Relaxed structures from a DFT study of CCHCHC adsorbed on Si-terminated C54-TiSi2(111)

They can include metastable forms and reference structures, such as a clean host or a free molecule. Learned potentials proposed many of the starting structures, and made any amorphous part.

A slab (C4H2Si48Ti24), relaxed in rev-vdW-DF2 with the first 30 atoms held:
78
Lattice="11.8869 0 0 -3.2621 11.4608 0 0 0 22.5" pbc="T T F"
Si 0.07 2.651 6
Si 6.014 2.651 6
Si 2.945 6.471 6
Si 8.889 6.471 6
Si -0.123 10.292 6
Si 5.82 10.292 6
Si 3.042 1.896 6.934
Si 8.986 1.896 6.934
Si -0.026 5.716 6.934
Si 5.917 5.716 6.934
Si 2.849 9.536 6.934
Si 8.792 9.536 6.934
Ti 5.072 0.384 7.256
Ti 11.016 0.384 7.256
Ti 2.004 4.204 7.256
Ti 7.947 4.204 7.256
Ti -1.065 8.024 7.256
Ti 4.879 8.024 7.256
Ti -0.968 3.448 8.19
Ti 4.975 3.448 8.19
Ti 1.907 7.269 8.19
Ti 7.85 7.269 8.19
Ti -1.162 11.089 8.19
Ti 4.782 11.089 8.19
Si 1.062 1.936 8.512
Si 7.005 1.936 8.512
Si 3.937 5.757 8.512
Si 9.88 5.757 8.512
Si 0.868 9.577 8.512
Si 6.812 9.577 8.512
Si 3.98 1.238 9.432
Si -2.137 8.837 9.446
Si 9.937 1.199 9.46
Si 0.926 5.026 9.452
Si 6.87 5.028 9.461
Si 3.809 8.848 9.451
Si 2.921 3.475 9.735
Si 8.867 3.459 9.725
Si -0.146 7.273 9.718
Si 5.806 7.276 9.745
Si 2.683 11.079 9.675
Si 8.665 11.088 9.712
Si -0.047 2.707 10.541
Si 5.885 2.707 10.528
Si 2.841 6.515 10.528
Si 8.772 6.511 10.55
Si -0.238 10.361 10.579
Si 5.722 10.359 10.63
Ti 1.994 1.196 11.126
Ti 7.92 1.193 11.094
Ti -1.071 5 11.127
Ti 1.782 8.797 11.072
Ti 7.764 8.808 11.123
Ti 4.878 5.008 11.157
Ti 4.933 0.447 11.885
Ti 10.927 0.438 11.897
Ti 1.856 4.266 11.9
Ti 7.822 4.258 11.902
Ti -1.208 8.059 11.884
Ti 4.777 8.096 11.915
Si -2.241 10.404 12.201
Si 3.649 10.422 12.15
Si 3.796 2.739 12.287
Si 9.755 2.718 12.26
Si 0.744 6.56 12.26
Si 6.722 6.561 12.259
Si 0.206 2.614 12.902
Si 6.131 2.635 12.883
Si 9.052 6.394 12.92
Si 3.063 6.466 12.879
Si 0.105 9.996 12.912
Si 6.314 10.125 13.063
C 1.927 10.422 13.351
C 4.604 9.719 13.59
C 2.416 9.864 14.573
C 3.769 9.554 14.72
H 1.72 9.643 15.389
H 4.144 9.19 15.682

A slab (C4H2Si48Ti24), relaxed in rev-vdW-DF2 with the first 30 atoms held:
78
Lattice="11.8869 0 0 -3.2621 11.4608 0 0 0 22.5" pbc="T T F"
Si 0.07 2.651 6
Si 6.014 2.651 6
Si 2.945 6.471 6
Si 8.889 6.471 6
Si -0.123 10.292 6
Si 5.82 10.292 6
Si 3.042 1.896 6.934
Si 8.986 1.896 6.934
Si -0.026 5.716 6.934
Si 5.917 5.716 6.934
Si 2.849 9.536 6.934
Si 8.792 9.536 6.934
Ti 5.072 0.384 7.256
Ti 11.016 0.384 7.256
Ti 2.004 4.204 7.256
Ti 7.947 4.204 7.256
Ti -1.065 8.024 7.256
Ti 4.879 8.024 7.256
Ti -0.968 3.448 8.19
Ti 4.975 3.448 8.19
Ti 1.907 7.269 8.19
Ti 7.85 7.269 8.19
Ti -1.162 11.089 8.19
Ti 4.782 11.089 8.19
Si 1.062 1.936 8.512
Si 7.005 1.936 8.512
Si 3.937 5.757 8.512
Si 9.88 5.757 8.512
Si 0.868 9.577 8.512
Si 6.812 9.577 8.512
Si 4.015 1.192 9.444
Si 3.792 8.844 9.441
Si 9.926 1.204 9.461
Si 0.945 5.008 9.451
Si 6.863 5.05 9.461
Si -2.145 8.827 9.453
Si 2.933 3.44 9.737
Si 8.821 3.465 9.686
Si -0.154 7.242 9.711
Si 5.789 7.292 9.708
Si 2.715 11.065 9.717
Si 8.669 11.077 9.727
Si 5.868 2.717 10.473
Si 2.812 6.505 10.527
Si -0.239 10.3 10.532
Si 5.675 10.334 10.537
Si 0.049 2.652 10.707
Si 8.751 6.571 10.717
Ti -1.093 4.953 11.03
Ti 2.057 1.119 11.089
Ti 7.866 1.152 11.075
Ti 4.851 5.009 11.136
Ti 1.805 8.804 11.104
Ti 7.713 8.86 11.076
Ti 4.95 0.418 11.897
Ti 10.934 0.419 11.908
Ti 1.858 4.243 11.907
Ti -1.165 8.076 11.873
Ti 4.733 8.064 11.869
Si 9.794 2.586 11.967
Ti 7.962 4.293 12.053
Si 3.646 10.361 12.247
Si 3.787 2.722 12.299
Si 0.724 6.532 12.263
Si -2.301 10.351 12.269
Si 6.752 6.648 12.363
Si 6.136 2.611 12.779
Si 3.083 6.396 12.877
Si 0.042 10.223 12.888
Si 6.008 10.222 12.887
Si -0.168 3.408 13.229
Si 9.668 6.219 13.188
C 10.044 4.349 13.412
C 7.856 5.883 13.623
C 8.909 3.807 14.173
C 7.78 4.652 14.336
H 8.971 2.828 14.661
H 6.923 4.339 14.94

A slab (C4H2Si48Ti24), relaxed in rev-vdW-DF2 with the first 30 atoms held:
78
Lattice="11.8869 0 0 -3.2621 11.4608 0 0 0 22.5" pbc="T T F"
Si 0.07 2.651 6
Si 6.014 2.651 6
Si 2.945 6.471 6
Si 8.889 6.471 6
Si -0.123 10.292 6
Si 5.82 10.292 6
Si 3.042 1.896 6.934
Si 8.986 1.896 6.934
Si -0.026 5.716 6.934
Si 5.917 5.716 6.934
Si 2.849 9.536 6.934
Si 8.792 9.536 6.934
Ti 5.072 0.384 7.256
Ti 11.016 0.384 7.256
Ti 2.004 4.204 7.256
Ti 7.947 4.204 7.256
Ti -1.065 8.024 7.256
Ti 4.879 8.024 7.256
Ti -0.968 3.448 8.19
Ti 4.975 3.448 8.19
Ti 1.907 7.269 8.19
Ti 7.85 7.269 8.19
Ti -1.162 11.089 8.19
Ti 4.782 11.089 8.19
Si 1.062 1.936 8.512
Si 7.005 1.936 8.512
Si 3.937 5.757 8.512
Si 9.88 5.757 8.512
Si 0.868 9.577 8.512
Si 6.812 9.577 8.512
Si 9.925 1.212 9.439
Si 6.894 5.015 9.444
Si 3.988 1.182 9.453
Si 0.935 5.027 9.459
Si 3.814 8.833 9.451
Si -2.136 8.873 9.46
Si 2.919 3.44 9.714
Si 8.863 3.445 9.724
Si 5.798 7.255 9.72
Si 2.723 11.065 9.723
Si 8.649 11.108 9.703
Si -0.162 7.272 9.756
Si -0.075 2.715 10.528
Si 5.897 2.655 10.532
Si 8.786 6.551 10.498
Si 5.683 10.32 10.536
Si 2.879 6.525 10.603
Si -0.284 10.377 10.7
Ti 1.954 1.219 11.058
Ti 7.936 1.16 11.108
Ti 4.897 4.945 11.055
Ti -1.084 5.011 11.129
Ti 1.799 8.784 11.074
Ti 7.728 8.832 11.125
Ti 4.953 0.405 11.887
Ti 10.837 0.447 11.859
Ti 1.928 4.235 11.915
Ti 7.81 4.24 11.898
Ti 4.746 8.051 11.901
Ti -1.2 8.127 12.038
Si 3.839 2.671 12.227
Si 9.774 2.745 12.24
Si 0.941 6.506 12.182
Si 6.673 6.53 12.235
Si 3.625 10.343 12.263
Si -2.309 10.517 12.334
Si 9.007 6.377 12.82
Si 0.237 2.571 12.876
Si 6.177 2.558 12.893
Si 3.384 6.158 12.949
Si 5.978 10.21 12.889
Si 0.57 9.939 13.138
C 0.734 8.033 13.254
C -1.251 9.753 13.62
C -0.326 7.631 14.162
C -1.397 8.551 14.353
H -0.343 6.636 14.621
H -2.264 8.301 14.971

A slab (C4H2Si48Ti24), relaxed in rev-vdW-DF2 with the first 30 atoms held:
78
Lattice="11.8869 0 0 -3.2621 11.4608 0 0 0 22.5" pbc="T T F"
Si 0.07 2.651 6
Si 6.014 2.651 6
Si 2.945 6.471 6
Si 8.889 6.471 6
Si -0.123 10.292 6
Si 5.82 10.292 6
Si 3.042 1.896 6.934
Si 8.986 1.896 6.934
Si -0.026 5.716 6.934
Si 5.917 5.716 6.934
Si 2.849 9.536 6.934
Si 8.792 9.536 6.934
Ti 5.072 0.384 7.256
Ti 11.016 0.384 7.256
Ti 2.004 4.204 7.256
Ti 7.947 4.204 7.256
Ti -1.065 8.024 7.256
Ti 4.879 8.024 7.256
Ti -0.968 3.448 8.19
Ti 4.975 3.448 8.19
Ti 1.907 7.269 8.19
Ti 7.85 7.269 8.19
Ti -1.162 11.089 8.19
Ti 4.782 11.089 8.19
Si 1.062 1.936 8.512
Si 7.005 1.936 8.512
Si 3.937 5.757 8.512
Si 9.88 5.757 8.512
Si 0.868 9.577 8.512
Si 6.812 9.577 8.512
Si 0.945 5.014 9.444
Si 6.857 5.045 9.426
Si 3.798 8.867 9.449
Si 3.998 1.196 9.458
Si 9.932 1.208 9.452
Si -2.118 8.844 9.462
Si 2.916 3.431 9.716
Si 8.856 3.461 9.737
Si -0.148 7.254 9.723
Si 5.786 7.306 9.709
Si 2.73 11.098 9.723
Si 8.676 11.084 9.744
Si -0.046 2.664 10.539
Si 5.888 2.725 10.526
Si 2.801 6.516 10.539
Si -0.24 10.334 10.542
Si 8.785 6.551 10.598
Si 5.706 10.377 10.644
Ti 1.994 1.163 11.136
Ti 7.905 1.209 11.074
Ti -1.053 4.966 11.07
Ti 4.824 5.003 11.063
Ti 1.798 8.828 11.126
Ti 7.763 8.831 11.135
Ti 4.975 0.417 11.902
Ti 10.868 0.405 11.909
Ti 1.874 4.232 11.878
Ti 4.703 8.038 11.896
Ti -1.154 8.071 11.906
Ti 7.837 4.308 12.028
Si 6.751 6.585 12.105
Si 3.845 2.727 12.239
Si 9.777 2.694 12.201
Si 0.786 6.53 12.237
Si 3.769 10.39 12.241
Si -2.315 10.357 12.295
Si 0.214 2.578 12.905
Si 6.183 2.559 12.87
Si 3.125 6.324 12.899
Si 0.03 10.243 12.899
Si 9.445 6.221 12.956
Si 6.15 9.984 13.039
C 6.512 8.128 13.234
C 7.715 5.628 13.584
C 6.798 7.647 14.581
C 7.37 6.41 14.755
H 6.571 8.278 15.447
H 7.612 6.032 15.754

A slab (C4H2Si48Ti24), relaxed in rev-vdW-DF2 with the first 30 atoms held:
78
Lattice="11.8869 0 0 -3.2621 11.4608 0 0 0 22.5" pbc="T T F"
Si 0.07 2.651 6
Si 6.014 2.651 6
Si 2.945 6.471 6
Si 8.889 6.471 6
Si -0.123 10.292 6
Si 5.82 10.292 6
Si 3.042 1.896 6.934
Si 8.986 1.896 6.934
Si -0.026 5.716 6.934
Si 5.917 5.716 6.934
Si 2.849 9.536 6.934
Si 8.792 9.536 6.934
Ti 5.072 0.384 7.256
Ti 11.016 0.384 7.256
Ti 2.004 4.204 7.256
Ti 7.947 4.204 7.256
Ti -1.065 8.024 7.256
Ti 4.879 8.024 7.256
Ti -0.968 3.448 8.19
Ti 4.975 3.448 8.19
Ti 1.907 7.269 8.19
Ti 7.85 7.269 8.19
Ti -1.162 11.089 8.19
Ti 4.782 11.089 8.19
Si 1.062 1.936 8.512
Si 7.005 1.936 8.512
Si 3.937 5.757 8.512
Si 9.88 5.757 8.512
Si 0.868 9.577 8.512
Si 6.812 9.577 8.512
Si 9.952 1.202 9.449
Si 0.92 5.037 9.446
Si 3.989 1.205 9.451
Si 6.868 5.032 9.463
Si -2.135 8.84 9.452
Si 3.803 8.849 9.454
Si 8.866 3.434 9.722
Si 2.921 3.468 9.741
Si -0.146 7.277 9.719
Si 2.716 11.092 9.721
Si 8.663 11.071 9.726
Si 5.818 7.289 9.756
Si -0.074 2.695 10.542
Si 5.854 2.659 10.512
Si 8.768 6.516 10.537
Si 5.702 10.329 10.543
Si -0.263 10.351 10.54
Si 2.847 6.555 10.608
Ti 1.961 1.181 11.1
Ti 7.942 1.184 11.097
Ti -1.072 5.014 11.135
Ti 1.764 8.85 11.058
Ti 7.761 8.836 11.114
Ti 4.919 4.949 11.293
Ti 10.879 0.432 11.895
Ti 4.959 0.459 11.918
Ti 1.84 4.258 11.923
Ti 7.781 4.279 11.926
Ti 4.731 8.048 11.913
Ti -1.155 8.086 11.886
Si 3.77 2.664 12.249
Si 9.763 2.733 12.245
Si 0.863 6.588 12.23
Si 3.623 10.336 12.213
Si 6.709 6.636 12.344
Si -2.289 10.386 12.256
Si 6.351 2.36 12.877
Si 0.21 2.573 12.908
Si 9.039 6.488 12.894
Si 0.058 10.246 12.899
Si 5.959 10.23 12.905
Si 3.216 6.242 13.034
C 3.654 4.354 13.124
C 6.411 4.224 13.368
C 4.25 4.414 14.47
C 5.62 4.36 14.557
H 3.618 4.37 15.364
H 6.116 4.309 15.535
